Relaxed surfaces of Ba6Nd2YMo3O18 (C2/m)

Miller indices refer to the conventional cell with roughly a = 19.1 Å, b = 8.7 Å, c = 6.1 Å, beta = 108.4°. A slab's termination, or an adsorbate's site, needn't be the most stable one. Unless it was free, the lattice is the bulk crystal's, which may come from another functional.

A (100) slab (12 Ba, 6 Mo, 4 Nd, 36 O and 2 Y atoms), relaxed in r2SCAN+U:
60
Lattice="8.6401 0 0 0 11.941 0 0 0 24.6109" pbc="T T F"
O 8.635 0.868 7.048
O 4.316 4.253 6.993
O 8.635 6.764 7.038
O 4.316 10.261 6.955
Nd 8.635 2.853 7.874
Nd 8.635 8.798 7.853
Ba 2.109 5.964 8.166
Ba 6.52 5.964 8.165
Ba 2.096 11.907 8.168
Ba 6.534 11.907 8.168
O 2.288 9.029 8.275
O 6.343 9.027 8.276
Mo 4.315 9.138 8.305
O 2.269 3.074 8.358
O 6.361 3.072 8.359
Mo 4.315 3.156 8.363
O 4.314 1.308 8.993
O 4.314 7.289 8.983
O 8.635 10.794 9.532
O 8.635 4.88 9.625
O 8.637 7.678 9.79
O 8.635 1.66 9.864
O 4.316 4.243 9.916
O 4.316 10.229 9.863
Ba 1.948 9.122 11.008
Ba 6.682 9.122 11.008
O 2.062 0.171 11.06
Y 4.315 0.172 11.061
O 6.567 0.172 11.059
Mo 8.635 0.171 11.06
Ba 1.948 3.161 11.112
Ba 6.682 3.161 11.112
O 2.066 6.141 11.06
Y 4.315 6.142 11.061
O 6.564 6.143 11.059
Mo 8.635 6.142 11.06
O 4.314 8.042 12.204
O 4.314 2.055 12.258
O 8.634 4.606 12.33
O 8.634 10.624 12.257
O 8.635 7.404 12.495
O 8.635 1.49 12.589
O 4.316 4.996 13.137
O 4.315 10.977 13.126
Mo 4.315 3.147 13.815
O 2.288 3.259 13.844
O 6.342 3.257 13.845
Mo 4.315 9.128 13.756
O 2.269 9.212 13.761
O 6.361 9.211 13.762
Ba 2.095 0.377 13.953
Ba 6.536 0.377 13.952
Ba 2.11 6.32 13.955
Ba 6.521 6.32 13.954
Nd 8.635 9.431 14.245
Nd 8.635 3.487 14.268
O 8.635 5.522 15.082
O 4.314 8.031 15.126
O 8.635 11.416 15.072
O 4.314 2.025 15.166

A (100) slab with OH added as an adsorbate (12 Ba, 1 H, 6 Mo, 4 Nd, 37 O and 2 Y atoms, net moment 1 μB), relaxed in r2SCAN+U with the first 18 atoms held:
62
Lattice="8.6401 0 0 0 11.941 0 0 0 24.6109" pbc="T T F"
O 8.635 0.868 7.048
O 4.316 4.253 6.993
O 8.635 6.764 7.038
O 4.316 10.261 6.955
Nd 8.635 2.853 7.874
Nd 8.635 8.798 7.853
Ba 2.109 5.964 8.166
Ba 6.52 5.964 8.165
Ba 2.096 11.907 8.168
Ba 6.534 11.907 8.168
O 2.288 9.029 8.275
O 6.343 9.027 8.276
Mo 4.315 9.138 8.305
O 2.269 3.074 8.358
O 6.361 3.072 8.359
Mo 4.315 3.156 8.363
O 4.314 1.308 8.993
O 4.314 7.289 8.983
O 8.634 4.86 9.629
O 8.634 10.811 9.563
O 8.636 7.672 9.801
O 4.315 10.245 9.832
O 8.635 1.666 9.872
O 4.315 4.224 9.928
Y 4.314 0.143 11.018
O 2.059 6.135 11.049
O 6.57 6.136 11.048
O 2.056 0.219 11.082
O 6.572 0.219 11.082
Mo 8.634 0.179 11.117
Ba 1.925 3.157 11.068
Ba 6.704 3.157 11.068
Mo 8.634 6.149 11.055
Y 4.314 6.19 11.051
Ba 1.992 9.148 11.057
Ba 6.637 9.148 11.057
O 4.314 2.089 12.279
O 8.634 4.569 12.329
O 4.313 8 12.256
O 8.633 10.635 12.298
O 8.634 7.38 12.506
O 8.635 1.526 12.628
O 4.315 10.824 12.8
O 4.315 4.97 13.103
Mo 4.314 3.136 13.751
O 2.26 9.194 13.833
O 6.367 9.193 13.833
O 2.421 3.375 13.931
O 6.207 3.374 13.931
Ba 2.14 6.318 13.95
Ba 6.488 6.319 13.95
Mo 4.314 9.131 13.893
Ba 2.221 0.132 14.11
Ba 6.406 0.132 14.11
Nd 8.634 3.448 14.24
Nd 8.634 9.353 14.289
O 4.312 7.782 15.046
O 4.314 2.018 15.111
O 8.634 5.457 15.071
O 8.634 11.325 15.125
O 4.314 10.685 15.372
H 4.315 10.309 16.256

A (100) slab with OH added as an adsorbate (12 Ba, 1 H, 6 Mo, 4 Nd, 37 O and 2 Y atoms, net moment 1 μB), relaxed in r2SCAN+U with the first 18 atoms held:
62
Lattice="8.6401 0 0 0 11.941 0 0 0 24.6109" pbc="T T F"
O 8.635 0.868 7.048
O 4.316 4.253 6.993
O 8.635 6.764 7.038
O 4.316 10.261 6.955
Nd 8.635 2.853 7.874
Nd 8.635 8.798 7.853
Ba 2.109 5.964 8.166
Ba 6.52 5.964 8.165
Ba 2.096 11.907 8.168
Ba 6.534 11.907 8.168
O 2.288 9.029 8.275
O 6.343 9.027 8.276
Mo 4.315 9.138 8.305
O 2.269 3.074 8.358
O 6.361 3.072 8.359
Mo 4.315 3.156 8.363
O 4.314 1.308 8.993
O 4.314 7.289 8.983
O 8.634 4.892 9.613
O 8.635 10.879 9.566
O 8.636 7.7 9.813
O 4.316 10.249 9.83
O 8.636 1.66 9.862
O 4.315 4.229 9.924
O 1.981 0.159 11.026
Y 4.314 0.159 11.046
O 6.65 0.161 11.025
Mo 8.635 0.156 11.093
Ba 1.963 3.163 11.104
Ba 6.667 3.162 11.104
O 2.063 6.133 11.059
O 6.567 6.135 11.058
Mo 8.635 6.14 11.063
Y 4.315 6.159 11.086
Ba 2.022 9.094 11.081
Ba 6.608 9.094 11.082
O 8.634 10.572 12.233
O 4.314 1.98 12.297
O 8.634 4.555 12.307
O 4.314 7.993 12.269
O 8.635 1.357 12.52
O 8.635 7.367 12.523
O 4.316 10.824 12.8
O 4.316 4.946 13.123
Mo 4.314 3.123 13.818
O 2.282 3.19 13.819
O 6.347 3.187 13.82
O 2.265 9.188 13.844
O 6.364 9.185 13.845
Mo 4.315 9.118 13.911
Ba 2.126 6.291 13.975
Ba 6.504 6.292 13.975
Ba 2.291 0.214 14.179
Ba 6.339 0.215 14.177
Nd 8.634 3.439 14.261
Nd 8.635 9.418 14.259
O 8.634 5.443 15.091
O 4.313 7.781 15.07
O 8.635 11.416 15.06
O 4.313 2.1 15.243
O 4.316 10.684 15.39
H 4.315 10.311 16.275

A (100) slab with O added as an adsorbate (12 Ba, 6 Mo, 4 Nd, 37 O and 2 Y atoms), relaxed in r2SCAN+U with the first 18 atoms held:
61
Lattice="8.6401 0 0 0 11.941 0 0 0 24.6109" pbc="T T F"
O 8.635 0.868 7.048
O 4.316 4.253 6.993
O 8.635 6.764 7.038
O 4.316 10.261 6.955
Nd 8.635 2.853 7.874
Nd 8.635 8.798 7.853
Ba 2.109 5.964 8.166
Ba 6.52 5.964 8.165
Ba 2.096 11.907 8.168
Ba 6.534 11.907 8.168
O 2.288 9.029 8.275
O 6.343 9.027 8.276
Mo 4.315 9.138 8.305
O 2.269 3.074 8.358
O 6.361 3.072 8.359
Mo 4.315 3.156 8.363
O 4.314 1.308 8.993
O 4.314 7.289 8.983
O 8.634 4.863 9.64
O 8.635 10.823 9.561
O 8.636 7.676 9.811
O 4.315 10.258 9.809
O 8.636 1.667 9.884
O 4.315 4.233 9.921
Y 4.315 0.133 11.017
O 2.048 0.213 11.091
O 6.581 0.213 11.089
Mo 8.634 0.172 11.11
Ba 1.93 3.168 11.063
Ba 6.7 3.168 11.064
O 2.055 6.141 11.057
O 6.574 6.143 11.056
Y 4.314 6.218 11.07
Mo 8.635 6.159 11.06
Ba 2.041 9.145 11.075
Ba 6.587 9.144 11.075
O 4.314 2.097 12.243
O 8.634 4.563 12.335
O 4.314 8.004 12.288
O 8.634 10.604 12.302
O 8.635 7.388 12.524
O 8.635 1.495 12.655
O 4.316 10.769 12.711
O 4.315 4.919 13.074
Mo 4.314 3.095 13.742
Ba 2.163 6.285 13.947
Ba 6.466 6.285 13.947
O 2.33 9.169 13.876
O 6.299 9.168 13.876
O 2.43 3.343 13.959
O 6.199 3.343 13.96
Ba 2.213 0.128 14.068
Ba 6.414 0.128 14.071
Mo 4.315 9.175 14.071
Nd 8.634 3.443 14.25
Nd 8.635 9.326 14.269
O 4.314 1.891 15.042
O 4.314 7.634 14.979
O 8.634 5.446 15.073
O 8.634 11.286 15.099
O 4.316 10.458 15.276

A (100) slab with O added as an adsorbate (12 Ba, 6 Mo, 4 Nd, 37 O and 2 Y atoms, net moment 2 μB), relaxed in r2SCAN+U with the first 18 atoms held:
61
Lattice="8.6401 0 0 0 11.941 0 0 0 24.6109" pbc="T T F"
O 8.635 0.868 7.048
O 4.316 4.253 6.993
O 8.635 6.764 7.038
O 4.316 10.261 6.955
Nd 8.635 2.853 7.874
Nd 8.635 8.798 7.853
Ba 2.109 5.964 8.166
Ba 6.52 5.964 8.165
Ba 2.096 11.907 8.168
Ba 6.534 11.907 8.168
O 2.288 9.029 8.275
O 6.343 9.027 8.276
Mo 4.315 9.138 8.305
O 2.269 3.074 8.358
O 6.361 3.072 8.359
Mo 4.315 3.156 8.363
O 4.314 1.308 8.993
O 4.314 7.289 8.983
O 8.634 4.894 9.624
O 8.635 10.885 9.561
O 8.636 7.702 9.822
O 4.316 10.26 9.807
O 8.636 1.661 9.873
O 4.315 4.235 9.92
Y 4.315 0.148 11.038
O 1.972 0.153 11.032
O 6.658 0.154 11.03
Mo 8.635 0.147 11.087
Ba 1.968 3.17 11.103
Ba 6.662 3.17 11.103
O 2.061 6.141 11.069
O 6.568 6.142 11.069
Mo 8.635 6.148 11.068
Y 4.315 6.183 11.103
Ba 2.072 9.093 11.096
Ba 6.557 9.092 11.096
O 8.634 10.537 12.231
O 4.315 1.973 12.279
O 8.634 4.551 12.314
O 4.314 7.995 12.302
O 8.635 1.325 12.538
O 8.635 7.372 12.543
O 4.317 10.763 12.696
O 4.315 4.896 13.112
O 2.283 3.146 13.829
Mo 4.315 3.083 13.814
O 6.347 3.146 13.83
O 2.335 9.16 13.883
O 6.294 9.158 13.884
Ba 2.143 6.254 13.975
Ba 6.488 6.253 13.974
Ba 2.294 0.198 14.143
Ba 6.336 0.199 14.143
Mo 4.315 9.158 14.078
Nd 8.635 9.383 14.235
Nd 8.635 3.423 14.266
O 4.314 7.632 15
O 8.635 11.366 15.032
O 8.635 5.42 15.098
O 4.315 1.991 15.199
O 4.314 10.471 15.263

A (100) slab with O added as an adsorbate (12 Ba, 6 Mo, 4 Nd, 37 O and 2 Y atoms), relaxed in r2SCAN+U with the first 18 atoms held:
61
Lattice="8.6401 0 0 0 11.941 0 0 0 24.6109" pbc="T T F"
O 8.635 0.868 7.048
O 4.316 4.253 6.993
O 8.635 6.764 7.038
O 4.316 10.261 6.955
Nd 8.635 2.853 7.874
Nd 8.635 8.798 7.853
Ba 2.109 5.964 8.166
Ba 6.52 5.964 8.165
Ba 2.096 11.907 8.168
Ba 6.534 11.907 8.168
O 2.288 9.029 8.275
O 6.343 9.027 8.276
Mo 4.315 9.138 8.305
O 2.269 3.074 8.358
O 6.361 3.072 8.359
Mo 4.315 3.156 8.363
O 4.314 1.308 8.993
O 4.314 7.289 8.983
O 8.634 4.927 9.603
O 8.635 10.857 9.585
O 8.635 1.721 9.827
O 4.315 10.241 9.814
O 4.315 4.255 9.914
O 8.636 7.631 9.866
Y 4.314 0.148 11.035
O 2.054 0.152 11.041
O 6.575 0.153 11.04
Mo 8.634 0.145 11.079
Ba 1.965 3.083 11.063
Ba 6.664 3.083 11.063
O 1.984 6.15 11.07
Y 4.315 6.19 11.112
O 6.646 6.151 11.07
Mo 8.635 6.151 11.081
Ba 2.09 9.179 11.155
Ba 6.54 9.179 11.155
O 8.634 4.628 12.248
O 4.314 1.98 12.296
O 4.314 7.953 12.315
O 8.634 10.475 12.305
O 8.634 1.356 12.525
O 8.635 7.348 12.56
O 4.315 10.716 12.711
O 4.314 4.944 13.094
Mo 4.314 3.124 13.803
O 2.272 3.206 13.794
O 6.356 3.206 13.795
O 2.345 9.154 13.921
O 6.284 9.153 13.921
Ba 2.171 6.298 14.022
Ba 6.458 6.298 14.021
Ba 2.257 0.227 14.065
Ba 6.372 0.227 14.065
Mo 4.315 9.199 14.125
Nd 8.634 3.423 14.253
Nd 8.635 9.433 14.267
O 4.314 7.651 15.033
O 8.634 5.412 15.067
O 8.634 11.427 15.056
O 4.314 2.098 15.22
O 4.314 10.504 15.302

A (100) slab (12 Ba, 6 Mo, 4 Nd, 36 O and 2 Y atoms), relaxed in r2SCAN+U with the first 18 atoms held:
60
Lattice="8.6401 0 0 0 11.941 0 0 0 24.6109" pbc="T T F"
O 8.635 0.868 7.048
O 4.316 4.253 6.993
O 8.635 6.764 7.038
O 4.316 10.261 6.955
Nd 8.635 2.853 7.874
Nd 8.635 8.798 7.853
Ba 2.109 5.964 8.166
Ba 6.52 5.964 8.165
Ba 2.096 11.907 8.168
Ba 6.534 11.907 8.168
O 2.288 9.029 8.275
O 6.343 9.027 8.276
Mo 4.315 9.138 8.305
O 2.269 3.074 8.358
O 6.361 3.072 8.359
Mo 4.315 3.156 8.363
O 4.314 1.308 8.993
O 4.314 7.289 8.983
O 8.634 4.891 9.623
O 8.633 10.877 9.572
O 8.637 7.701 9.816
O 4.316 10.251 9.828
O 8.637 1.652 9.863
O 4.314 4.246 9.91
O 1.975 0.152 11.036
O 6.656 0.155 11.037
Y 4.315 0.132 11.067
Mo 8.635 0.148 11.074
Ba 1.966 3.194 11.095
Ba 6.664 3.194 11.094
O 2.061 6.136 11.067
O 6.57 6.136 11.065
Mo 8.634 6.147 11.081
Y 4.314 6.173 11.088
Ba 2.028 9.078 11.106
Ba 6.602 9.078 11.105
O 4.313 2.033 12.204
O 4.315 8.049 12.173
O 8.635 4.563 12.323
O 8.634 10.584 12.258
O 8.636 1.354 12.527
O 8.634 7.378 12.531
O 4.313 10.929 12.882
O 4.316 4.892 13.099
O 2.282 3.14 13.827
Mo 4.316 3.068 13.785
O 6.348 3.142 13.826
O 2.275 9.172 13.937
O 6.354 9.177 13.938
Ba 2.186 0.259 13.999
Ba 6.443 0.257 14
Ba 2.148 6.266 14.016
Ba 6.481 6.263 14.014
Mo 4.315 9.007 13.95
Nd 8.635 3.44 14.275
Nd 8.635 9.401 14.304
O 4.315 7.544 15.041
O 4.317 1.883 15.103
O 8.634 5.422 15.125
O 8.635 11.414 15.057

A (100) slab with O2H added as an adsorbate (12 Ba, 1 H, 6 Mo, 4 Nd, 38 O and 2 Y atoms, net moment 1 μB), relaxed in r2SCAN+U with the first 18 atoms held:
63
Lattice="8.6401 0 0 0 11.941 0 0 0 24.6109" pbc="T T F"
O 8.635 0.868 7.048
O 4.316 4.253 6.993
O 8.635 6.764 7.038
O 4.316 10.261 6.955
Nd 8.635 2.853 7.874
Nd 8.635 8.798 7.853
Ba 2.109 5.964 8.166
Ba 6.52 5.964 8.165
Ba 2.096 11.907 8.168
Ba 6.534 11.907 8.168
O 2.288 9.029 8.275
O 6.343 9.027 8.276
Mo 4.315 9.138 8.305
O 2.269 3.074 8.358
O 6.361 3.072 8.359
Mo 4.315 3.156 8.363
O 4.314 1.308 8.993
O 4.314 7.289 8.983
O 8.632 4.893 9.617
O 8.632 10.879 9.56
O 8.637 7.701 9.816
O 4.315 10.249 9.829
O 8.638 1.662 9.861
O 4.318 4.23 9.924
O 1.978 0.154 11.015
Y 4.314 0.156 11.049
O 6.652 0.166 11.029
Mo 0.003 0.155 11.091
Ba 1.964 3.157 11.104
Ba 6.673 3.164 11.1
O 2.066 6.129 11.058
O 6.569 6.142 11.066
Mo 8.638 6.142 11.066
Y 4.318 6.157 11.082
Ba 2.019 9.097 11.076
Ba 6.601 9.1 11.083
O 8.63 10.565 12.224
O 4.319 1.989 12.285
O 0.001 4.557 12.313
O 4.293 7.991 12.274
O 8.638 1.354 12.518
O 0.009 7.368 12.528
O 4.342 10.811 12.787
O 4.329 4.943 13.125
Mo 4.32 3.118 13.812
O 2.293 3.192 13.826
O 6.358 3.17 13.817
O 6.369 9.163 13.846
Mo 4.31 9.106 13.911
O 2.283 9.211 13.86
Ba 2.129 6.279 13.965
Ba 6.519 6.29 13.978
Ba 6.374 0.257 14.136
Ba 2.334 0.187 14.279
Nd 0.005 3.431 14.264
Nd 8.628 9.431 14.257
O 8.621 11.435 15.033
O 0.007 5.432 15.097
O 4.328 7.764 15.077
O 4.327 2.074 15.226
O 4.397 10.621 15.393
O 3.394 10.577 16.455
H 3.438 9.644 16.708

A (100) slab with O2H added as an adsorbate (12 Ba, 1 H, 6 Mo, 4 Nd, 38 O and 2 Y atoms, net moment 1 μB), relaxed in r2SCAN+U with the first 18 atoms held:
63
Lattice="8.6401 0 0 0 11.941 0 0 0 24.6109" pbc="T T F"
O 8.635 0.868 7.048
O 4.316 4.253 6.993
O 8.635 6.764 7.038
O 4.316 10.261 6.955
Nd 8.635 2.853 7.874
Nd 8.635 8.798 7.853
Ba 2.109 5.964 8.166
Ba 6.52 5.964 8.165
Ba 2.096 11.907 8.168
Ba 6.534 11.907 8.168
O 2.288 9.029 8.275
O 6.343 9.027 8.276
Mo 4.315 9.138 8.305
O 2.269 3.074 8.358
O 6.361 3.072 8.359
Mo 4.315 3.156 8.363
O 4.314 1.308 8.993
O 4.314 7.289 8.983
O 8.633 4.924 9.646
O 8.638 10.847 9.594
O 0.002 1.717 9.828
O 8.631 7.713 9.836
O 4.317 10.22 9.837
O 4.312 4.254 9.915
O 2.054 0.139 11.035
Y 4.313 0.141 11.028
O 6.579 0.152 11.024
Mo 8.638 0.153 11.069
Ba 1.954 3.12 11.082
Ba 6.681 3.132 11.075
Y 4.312 6.139 11.08
O 2.065 6.176 11.104
O 6.555 6.159 11.097
Mo 8.633 6.151 11.094
Ba 1.986 9.143 11.07
Ba 6.633 9.135 11.065
O 4.321 1.983 12.282
O 0.001 4.563 12.343
O 4.323 8.073 12.289
O 8.61 10.473 12.322
O 0 1.341 12.528
O 8.611 7.368 12.582
O 4.325 10.773 12.799
O 4.307 4.917 13.088
Mo 4.316 3.089 13.814
O 2.288 3.172 13.83
O 6.349 3.188 13.822
Mo 4.302 9.051 13.909
Ba 2.257 0.228 14.025
Ba 6.437 0.264 13.951
Ba 2.08 6.177 13.987
Ba 6.536 6.158 13.989
O 2.372 9.199 13.955
O 6.19 9.275 14.048
Nd 0.001 3.354 14.267
Nd 8.622 9.454 14.3
O 4.319 7.571 14.902
O 8.634 5.335 15.143
O 0.026 11.44 15.056
O 4.322 1.995 15.195
O 3.955 10.394 15.491
O 5.139 10.978 16.131
H 4.72 11.689 16.64

A (100) slab with O2H added as an adsorbate (12 Ba, 1 H, 6 Mo, 4 Nd, 38 O and 2 Y atoms, net moment 1 μB), relaxed in r2SCAN+U with the first 18 atoms held:
63
Lattice="8.6401 0 0 0 11.941 0 0 0 24.6109" pbc="T T F"
O 8.635 0.868 7.048
O 4.316 4.253 6.993
O 8.635 6.764 7.038
O 4.316 10.261 6.955
Nd 8.635 2.853 7.874
Nd 8.635 8.798 7.853
Ba 2.109 5.964 8.166
Ba 6.52 5.964 8.165
Ba 2.096 11.907 8.168
Ba 6.534 11.907 8.168
O 2.288 9.029 8.275
O 6.343 9.027 8.276
Mo 4.315 9.138 8.305
O 2.269 3.074 8.358
O 6.361 3.072 8.359
Mo 4.315 3.156 8.363
O 4.314 1.308 8.993
O 4.314 7.289 8.983
O 8.63 4.923 9.64
O 8.639 10.843 9.588
O 0.005 1.714 9.828
O 8.63 7.711 9.839
O 4.318 10.213 9.841
O 4.31 4.25 9.919
O 2.055 0.125 11.036
Y 4.317 0.132 11.029
O 6.58 0.146 11.016
Mo 8.636 0.144 11.061
Ba 1.957 3.115 11.083
Ba 6.679 3.13 11.074
Y 4.316 6.135 11.084
Mo 8.633 6.145 11.093
O 2.063 6.173 11.108
O 6.552 6.15 11.091
Ba 1.99 9.133 11.07
Ba 6.628 9.126 11.059
O 4.325 1.974 12.278
O 0.001 4.55 12.333
O 4.333 8.067 12.283
O 8.598 10.466 12.318
O 0.005 1.336 12.519
O 8.596 7.357 12.585
O 4.325 10.762 12.803
O 4.313 4.9 13.104
Mo 4.322 3.076 13.813
O 2.294 3.152 13.819
O 6.351 3.17 13.825
Ba 6.461 0.252 13.931
Mo 4.3 9.04 13.913
O 2.362 9.154 13.931
Ba 2.256 0.216 14
Ba 6.536 6.145 14
Ba 2.089 6.175 13.992
O 6.186 9.256 14.065
Nd 0.011 3.343 14.265
Nd 8.626 9.437 14.293
O 4.308 7.554 14.897
O 0.032 11.425 15.045
O -0.001 5.323 15.136
O 4.321 1.973 15.191
O 3.907 10.379 15.487
O 5.056 11.066 16.081
H 4.617 11.855 16.441

A (100) slab with O2H added as an adsorbate (12 Ba, 1 H, 6 Mo, 4 Nd, 38 O and 2 Y atoms, net moment 1 μB), relaxed in r2SCAN+U with the first 18 atoms held:
63
Lattice="8.6401 0 0 0 11.941 0 0 0 24.6109" pbc="T T F"
O 8.635 0.868 7.048
O 4.316 4.253 6.993
O 8.635 6.764 7.038
O 4.316 10.261 6.955
Nd 8.635 2.853 7.874
Nd 8.635 8.798 7.853
Ba 2.109 5.964 8.166
Ba 6.52 5.964 8.165
Ba 2.096 11.907 8.168
Ba 6.534 11.907 8.168
O 2.288 9.029 8.275
O 6.343 9.027 8.276
Mo 4.315 9.138 8.305
O 2.269 3.074 8.358
O 6.361 3.072 8.359
Mo 4.315 3.156 8.363
O 4.314 1.308 8.993
O 4.314 7.289 8.983
O 8.635 4.885 9.629
O 0 10.888 9.62
O -0.001 1.736 9.843
O 8.633 7.695 9.829
O 4.315 10.229 9.834
O 4.313 4.237 9.918
Y 4.315 0.097 11.035
Ba 1.932 3.142 11.023
Ba 6.7 3.148 11.021
O 2.065 0.176 11.088
O 6.569 0.182 11.073
Mo 8.634 0.159 11.106
O 2.056 6.135 11.062
O 6.57 6.124 11.057
Mo 8.634 6.148 11.067
Y 4.315 6.181 11.062
Ba 2.014 9.128 11.126
Ba 6.607 9.124 11.129
O 4.318 2.076 12.229
O 0.001 4.519 12.328
O 4.326 7.982 12.279
O 8.619 10.509 12.344
O 8.636 1.391 12.566
O 8.623 7.326 12.557
O 4.328 10.766 12.815
O 4.314 4.891 13.08
Mo 4.317 3.065 13.73
O 2.429 3.292 13.947
O 6.206 3.3 13.945
O 2.276 9.137 13.908
Ba 6.461 0.112 14.032
Ba 2.136 6.275 13.958
Ba 6.486 6.277 13.963
Mo 4.303 9.057 13.993
O 6.327 9.166 13.951
Ba 2.219 0.094 14.066
Nd 8.636 3.427 14.255
Nd 8.625 9.371 14.315
O 4.322 1.859 15.032
O 4.311 7.571 14.972
O 8.635 5.379 15.113
O 0.024 11.369 15.116
O 4.02 10.383 15.531
O 5.224 10.85 16.246
H 4.802 11.407 16.914

A (100) slab with O2H added as an adsorbate (12 Ba, 1 H, 6 Mo, 4 Nd, 38 O and 2 Y atoms, net moment 1 μB), relaxed in r2SCAN+U with the first 18 atoms held:
63
Lattice="8.6401 0 0 0 11.941 0 0 0 24.6109" pbc="T T F"
O 8.635 0.868 7.048
O 4.316 4.253 6.993
O 8.635 6.764 7.038
O 4.316 10.261 6.955
Nd 8.635 2.853 7.874
Nd 8.635 8.798 7.853
Ba 2.109 5.964 8.166
Ba 6.52 5.964 8.165
Ba 2.096 11.907 8.168
Ba 6.534 11.907 8.168
O 2.288 9.029 8.275
O 6.343 9.027 8.276
Mo 4.315 9.138 8.305
O 2.269 3.074 8.358
O 6.361 3.072 8.359
Mo 4.315 3.156 8.363
O 4.314 1.308 8.993
O 4.314 7.289 8.983
O 8.634 4.921 9.641
O 8.637 10.844 9.592
O 0.002 1.715 9.833
O 8.634 7.709 9.837
O 4.315 10.214 9.84
O 4.315 4.249 9.917
O 2.055 0.133 11.036
Y 4.316 0.133 11.031
O 6.579 0.145 11.024
Mo 8.637 0.148 11.07
Ba 1.956 3.113 11.081
Ba 6.679 3.119 11.076
Y 4.315 6.133 11.079
Mo 8.635 6.144 11.09
O 2.067 6.164 11.1
O 6.558 6.158 11.095
Ba 1.989 9.135 11.063
Ba 6.631 9.132 11.059
O 4.321 1.972 12.286
O 8.639 4.553 12.336
O 4.317 8.06 12.279
O 8.612 10.461 12.314
O 8.638 1.331 12.53
O 8.623 7.358 12.585
O 4.329 10.76 12.796
O 4.316 4.914 13.096
Mo 4.319 3.089 13.809
O 2.289 3.165 13.819
O 6.352 3.171 13.819
Mo 4.309 9.03 13.901
Ba 2.278 0.221 14.036
Ba 6.423 0.253 13.985
Ba 6.548 6.146 13.987
Ba 2.083 6.159 13.984
O 2.383 9.201 13.962
O 6.202 9.239 14.026
Nd 0.004 3.336 14.261
Nd 8.632 9.446 14.288
O 4.318 7.552 14.896
O 0 5.316 15.144
O 0.031 11.433 15.056
O 4.318 2.01 15.2
O 4.024 10.378 15.491
O 5.241 10.834 16.17
H 4.843 11.367 16.871

A (100) slab with O2H added as an adsorbate (12 Ba, 1 H, 6 Mo, 4 Nd, 38 O and 2 Y atoms, net moment 1 μB), relaxed in r2SCAN+U with the first 18 atoms held:
63
Lattice="8.6401 0 0 0 11.941 0 0 0 24.6109" pbc="T T F"
O 8.635 0.868 7.048
O 4.316 4.253 6.993
O 8.635 6.764 7.038
O 4.316 10.261 6.955
Nd 8.635 2.853 7.874
Nd 8.635 8.798 7.853
Ba 2.109 5.964 8.166
Ba 6.52 5.964 8.165
Ba 2.096 11.907 8.168
Ba 6.534 11.907 8.168
O 2.288 9.029 8.275
O 6.343 9.027 8.276
Mo 4.315 9.138 8.305
O 2.269 3.074 8.358
O 6.361 3.072 8.359
Mo 4.315 3.156 8.363
O 4.314 1.308 8.993
O 4.314 7.289 8.983
O 8.635 4.915 9.62
O 8.635 10.852 9.585
O 8.637 1.717 9.836
O 8.636 7.701 9.823
O 4.315 4.238 9.922
O 4.315 10.212 9.855
O 2.06 0.14 11.042
O 6.569 0.14 11.037
Y 4.316 0.158 11.03
Ba 1.976 9.126 11.038
Ba 6.655 9.126 11.038
Mo 8.635 0.15 11.084
Ba 1.953 3.106 11.082
Ba 6.678 3.106 11.082
O 2.071 6.147 11.086
Y 4.316 6.118 11.072
O 6.559 6.147 11.086
Mo 8.636 6.13 11.076
O 4.316 1.992 12.282
O 8.636 4.543 12.313
O 4.315 8.006 12.317
O 8.633 10.457 12.281
O 8.632 1.324 12.548
O 8.636 7.342 12.557
O 4.318 10.824 12.888
O 4.313 4.953 13.132
Mo 4.315 3.109 13.813
O 2.282 3.181 13.822
O 6.347 3.186 13.822
O 2.358 9.147 13.826
Mo 4.317 9.108 13.838
O 6.275 9.14 13.827
Ba 2.106 6.226 13.984
Ba 6.525 6.224 13.982
Ba 2.236 0.242 14.113
Ba 6.399 0.243 14.109
Nd 8.636 9.402 14.223
Nd 8.636 3.396 14.255
O 8.636 5.398 15.098
O 4.314 7.877 15.137
O 8.637 11.381 15.056
O 4.316 2.054 15.21
O 4.322 10.575 15.308
H 4.324 9.193 16.586
O 4.315 10.164 16.692

A (100) slab with O2H added as an adsorbate (12 Ba, 1 H, 6 Mo, 4 Nd, 38 O and 2 Y atoms, net moment 1 μB), relaxed in r2SCAN+U with the first 18 atoms held:
63
Lattice="8.6401 0 0 0 11.941 0 0 0 24.6109" pbc="T T F"
O 8.635 0.868 7.048
O 4.316 4.253 6.993
O 8.635 6.764 7.038
O 4.316 10.261 6.955
Nd 8.635 2.853 7.874
Nd 8.635 8.798 7.853
Ba 2.109 5.964 8.166
Ba 6.52 5.964 8.165
Ba 2.096 11.907 8.168
Ba 6.534 11.907 8.168
O 2.288 9.029 8.275
O 6.343 9.027 8.276
Mo 4.315 9.138 8.305
O 2.269 3.074 8.358
O 6.361 3.072 8.359
Mo 4.315 3.156 8.363
O 4.314 1.308 8.993
O 4.314 7.289 8.983
O 8.634 4.894 9.615
O 8.631 10.877 9.563
O 8.638 7.7 9.815
O 4.314 10.249 9.83
O 8.638 1.662 9.861
O 4.318 4.23 9.924
O 1.978 0.156 11.015
O 6.649 0.168 11.024
Mo 0.002 0.156 11.093
Y 4.314 0.16 11.05
Ba 1.965 3.156 11.107
Ba 6.673 3.162 11.101
O 2.067 6.129 11.059
O 6.569 6.141 11.065
Mo 8.638 6.14 11.066
Y 4.318 6.155 11.083
Ba 2.015 9.097 11.076
Ba 6.609 9.099 11.077
O 8.625 10.569 12.227
O 4.319 1.994 12.285
O 0 4.556 12.31
O 4.3 7.989 12.274
O 8.633 1.357 12.519
O 0.009 7.367 12.526
O 4.344 10.825 12.797
O 4.33 4.949 13.13
Mo 4.319 3.122 13.815
O 2.294 3.202 13.827
O 6.358 3.174 13.82
O 2.277 9.22 13.842
O 6.368 9.159 13.832
Mo 4.318 9.116 13.897
Ba 2.131 6.286 13.972
Ba 6.515 6.293 13.983
Ba 6.381 0.26 14.147
Ba 2.336 0.181 14.307
Nd 0.006 3.436 14.265
Nd 8.632 9.426 14.259
O 8.623 11.427 15.043
O 0.006 5.441 15.091
O 4.307 7.822 15.115
O 4.325 2.082 15.229
O 4.384 10.645 15.374
O 3.453 10.478 16.485
H 3.514 9.52 16.625
